Relaxed surfaces of InTeS2 (R-3m)

Miller indices refer to the conventional cell with roughly a = 3.8 Å, c = 24.5 Å. A slab's termination, or an adsorbate's site, needn't be the most stable one. Unless it was free, the lattice is the bulk crystal's, which may come from another functional.

A (0001) slab (2 In, 4 S and 2 Te atoms), relaxed in RPBE with the first 2 atoms held:
8
Lattice="3.9102 0 0 0 6.7727 0 0 0 19.8786" pbc="T T F"
S 0 0 9.831
S 1.955 3.386 9.831
Te 1.207 3.378 7.549
Te 0.748 6.764 7.549
In 1.806 1.104 11.526
In 0.149 4.491 11.526
S 3.773 2.238 12.752
S 2.093 5.624 12.752

A (0001) slab (2 In, 4 S and 2 Te atoms), relaxed in RPBE with the first 4 atoms held:
8
Lattice="3.9102 0 0 0 6.7727 0 0 0 19.8786" pbc="T T F"
S 3.773 2.238 5.876
S 2.093 5.624 5.876
In 1.806 1.104 7.103
In 0.149 4.491 7.103
S 0.075 0.001 8.813
S 1.88 3.387 8.813
Te 1.183 3.37 11.107
Te 0.772 6.756 11.107

A (0001) slab with C added as an adsorbate (1 C, 4 In, 8 S and 4 Te atoms), relaxed in RPBE with the first 8 atoms held:
17
Lattice="3.9102 6.7727 0 -3.9102 6.7727 0 0 0 19.8786" pbc="T T F"
S -0.138 2.238 5.876
S -1.817 5.624 5.876
S 2.093 5.624 5.876
S -0.138 9.01 5.876
In 0.149 4.491 7.103
In -2.104 7.877 7.103
In 1.806 7.877 7.103
In 0.149 11.263 7.103
S -3.832 6.727 8.741
S 1.965 3.431 8.817
S -0.004 6.666 8.789
S 1.945 10.045 8.797
Te 1.316 3.658 11.121
Te 0.579 6.532 11.197
Te -3.623 6.999 11.173
Te 1.485 9.626 11.204
C 2.263 7.7 11.553

A (0001) slab with H added as an adsorbate (1 H, 4 In, 8 S and 4 Te atoms), relaxed in RPBE with the first 8 atoms held:
17
Lattice="3.9102 6.7727 0 -3.9102 6.7727 0 0 0 19.8786" pbc="T T F"
Te 1.207 3.378 6.299
Te -3.162 6.764 6.299
Te 0.748 6.764 6.299
Te 1.207 10.15 6.299
S 0 0 8.581
S -1.955 3.386 8.581
S 1.955 3.386 8.581
S 0 6.773 8.581
In 0.177 4.627 10.147
In -1.938 7.785 10.119
In 1.787 7.856 10.155
In 0.147 11.256 10.232
S -0.036 2.237 11.416
S -1.797 5.592 11.504
S 2.112 5.661 11.496
S -0.089 8.993 11.497
H -0.102 2.154 12.769

A (0001) slab with N added as an adsorbate (4 In, 1 N, 8 S and 4 Te atoms), relaxed in RPBE with the first 8 atoms held:
17
Lattice="3.9102 6.7727 0 -3.9102 6.7727 0 0 0 19.8786" pbc="T T F"
S -0.138 2.238 5.876
S -1.817 5.624 5.876
S 2.093 5.624 5.876
S -0.138 9.01 5.876
In 0.149 4.491 7.103
In -2.104 7.877 7.103
In 1.806 7.877 7.103
In 0.149 11.263 7.103
S 1.888 3.426 8.802
S -3.887 6.783 8.786
S -0.023 6.788 8.794
S 1.9 10.115 8.809
Te 0.719 6.831 11.096
Te 1.227 9.728 11.096
Te 1.381 3.561 11.19
Te -3.488 7.05 11.205
N -0.123 2.209 11.495

A (01-15) slab with InS4 beyond the crystal's formula (5 In, 12 S and 4 Te atoms), relaxed in r2SCAN+rVV10:
21
Lattice="3.7855 0 0 1.8927 9.7786 0 0 0 30.8653" pbc="T T F"
S 4.127 5.696 8.588
In 3.962 3.674 9.906
S 2.083 2.101 9.976
S 1.525 6.678 9.993
Te 3.949 7.968 11.572
S 4.006 4.203 12.404
In 2.148 2.392 12.664
S 0.293 0.68 12.91
Te 3.988 6.492 13.944
In 0.285 0.62 15.434
S 2.171 2.492 15.384
S 4.063 8.527 15.482
Te 2.099 4.531 16.918
S 0.294 0.561 17.957
In 4.042 8.626 18.204
S 2.115 6.816 18.461
Te 2.052 3.052 19.289
S 3.413 4.338 20.87
S 3.976 8.914 20.892
In 2.069 7.342 20.96
S 2.23 5.319 22.276

A (01-15) slab with Te beyond the crystal's formula (5 In, 10 S and 6 Te atoms), relaxed in r2SCAN+rVV10:
21
Lattice="3.7855 0 0 1.8927 9.7786 0 0 0 30.4405" pbc="T T F"
S 1.893 3.823 8.113
Te 1.893 5.853 9.356
S 3.785 0.449 9.708
In 1.893 2.037 9.789
Te 3.785 5.329 11.533
S 1.893 2.322 12.277
In 3.785 0.498 12.415
S 3.785 8.602 12.687
Te 1.893 4.667 13.809
S 3.785 0.648 15.149
In 3.785 8.567 15.22
S 1.893 6.706 15.291
Te 3.785 2.687 16.631
S 3.785 8.531 17.753
In 1.893 6.856 18.026
S 3.785 5.033 18.164
Te 1.893 2.025 18.907
In 3.785 5.317 20.651
S 1.893 6.906 20.733
Te 3.785 1.501 21.084
S 3.785 3.532 22.327

A (01-15) slab with S2Te beyond the crystal's formula (4 In, 10 S and 5 Te atoms), relaxed in r2SCAN+rVV10:
19
Lattice="3.7855 0 0 1.8927 9.7786 0 0 0 28.1464" pbc="T T F"
S 3.785 7.676 7.518
Te 3.785 9.209 9.128
S 1.893 6 9.622
S 1.893 2.619 10.029
In 3.785 4.31 10.26
Te 1.893 7.866 11.156
In 1.893 2.323 12.677
S 3.785 0.603 12.784
S 3.785 4.193 12.754
Te 3.785 6.425 14.073
S 1.893 2.468 15.362
S 3.785 8.657 15.392
In 3.785 0.749 15.469
Te 1.893 4.984 16.99
In 3.785 8.539 17.887
S 3.785 0.452 18.118
S 1.893 6.85 18.525
Te 3.785 3.64 19.018
S 3.785 5.174 20.628

A (01-15) slab with InS2 beyond the crystal's formula (5 In, 10 S and 4 Te atoms), relaxed in r2SCAN+rVV10:
19
Lattice="3.7855 0 0 1.8927 9.7786 0 0 0 25.4276" pbc="T T F"
S 3.785 7.819 7.094
S 3.785 4.356 7.354
In 1.893 6.083 7.586
Te 3.785 9.555 8.81
In 3.785 4.077 9.904
S 1.893 5.969 10.11
S 1.893 2.351 10.156
Te 1.893 8.107 11.622
S 3.785 4.272 12.569
In 1.893 2.451 12.714
S 3.785 0.631 12.858
Te 3.785 6.574 13.806
S 1.893 2.552 15.271
S 3.785 8.712 15.318
In 3.785 0.826 15.524
Te 1.893 5.127 16.617
In 3.785 8.598 17.842
S 3.785 0.547 18.073
S 1.893 6.863 18.334

A (0001) slab with O added as an adsorbate (4 In, 1 O, 8 S and 4 Te atoms), relaxed in RPBE with the first 8 atoms held:
17
Lattice="3.9102 6.7727 0 -3.9102 6.7727 0 0 0 19.8786" pbc="T T F"
S -0.138 2.238 5.876
S -1.817 5.624 5.876
S 2.093 5.624 5.876
S -0.138 9.01 5.876
In 0.149 4.491 7.103
In -2.104 7.877 7.103
In 1.806 7.877 7.103
In 0.149 11.263 7.103
S -0.033 6.772 8.752
S -0.011 13.497 8.77
S 1.856 3.418 8.877
S 1.891 10.134 8.859
Te 0.749 10.053 11.023
Te -3.58 6.277 11.092
Te 0.378 6.837 11.107
Te 0.874 3.597 11.157
O -1.576 10.313 12.32
